Relaxed crystal structures

NaPd3O4 (Pm-3n), relaxed in r2SCAN:
{"group": "Pm-3n", "cell": {"a": 5.666}, "sites": [["Na", "2a", 0, 0, 0], ["Pd", "6c", 0.25, 0, 0.5], ["O", "8e", 0.25, 0.25, 0.25]]}

NaCuPd2O4 (P42/mmc), relaxed in r2SCAN:
{"group": "P4_2/mmc", "cell": {"a": 5.525, "c": 5.692}, "sites": [["Na", "2c", 0, 0.5, 0], ["Cu", "2e", 0, 0, 0.25], ["Pd", "4k", 0.2455, 0.5, 0.5], ["O", "8n", 0.2427, 0.2427, 0.25]]}

LiPdO2 (C2/m), relaxed in r2SCAN:
{"group": "C2/m", "cell": {"a": 5.534, "b": 2.976, "c": 5.291, "beta": 114.08}, "sites": [["Pd", "2a", 0, 0, 0], ["Li", "2d", 0, 0.5, 0.5], ["O", "4i", 0.2716, 0, 0.7562]]}

K2Pd3O6 (P-1), relaxed in r2SCAN:
{"group": "P-1", "cell": {"a": 5.352, "b": 5.465, "c": 6.258, "alpha": 73.45, "beta": 82.17, "gamma": 63.15}, "sites": [["K", "2i", 0.3272, 0.8318, 0.4948], ["Pd", "1a", 0, 0, 0], ["Pd", "2i", 0.3299, 0.3378, 0.9981], ["O", "2i", 0.0024, 0.2738, 0.1657], ["O", "2i", 0.3398, 0.0453, 0.8384], ["O", "2i", 0.3577, 0.5896, 0.1761]]}

KCuPd2O4 (P42/mmc), relaxed in r2SCAN:
{"group": "P4_2/mmc", "cell": {"a": 5.65, "c": 5.828}, "sites": [["K", "2c", 0, 0.5, 0], ["Cu", "2e", 0, 0, 0.25], ["Pd", "4k", 0.2445, 0.5, 0.5], ["O", "8n", 0.2428, 0.2428, 0.25]]}

NaNiPd2O4 (P42/mmc), relaxed in r2SCAN:
{"group": "P4_2/mmc", "cell": {"a": 5.483, "c": 5.666}, "sites": [["Na", "2c", 0, 0.5, 0], ["Ni", "2e", 0, 0, 0.25], ["Pd", "4k", 0.2442, 0.5, 0.5], ["O", "8n", 0.2398, 0.2398, 0.25]]}

CuCdPd2O4 (P42/mmc), relaxed in r2SCAN:
{"group": "P4_2/mmc", "cell": {"a": 5.68, "c": 5.699}, "sites": [["Cd", "2c", 0, 0.5, 0], ["Cu", "2e", 0, 0, 0.25], ["Pd", "4k", 0.2498, 0.5, 0.5], ["O", "8n", 0.2441, 0.2441, 0.25]]}

LaPdO3 (R-3c), relaxed in PBEsol:
{"group": "R-3c", "cell": {"a": 5.775, "c": 13.058}, "sites": [["La", "6a", 0, 0, 0.25], ["Pd", "6b", 0, 0, 0], ["O", "18e", 0.5901, 0, 0.25]]}
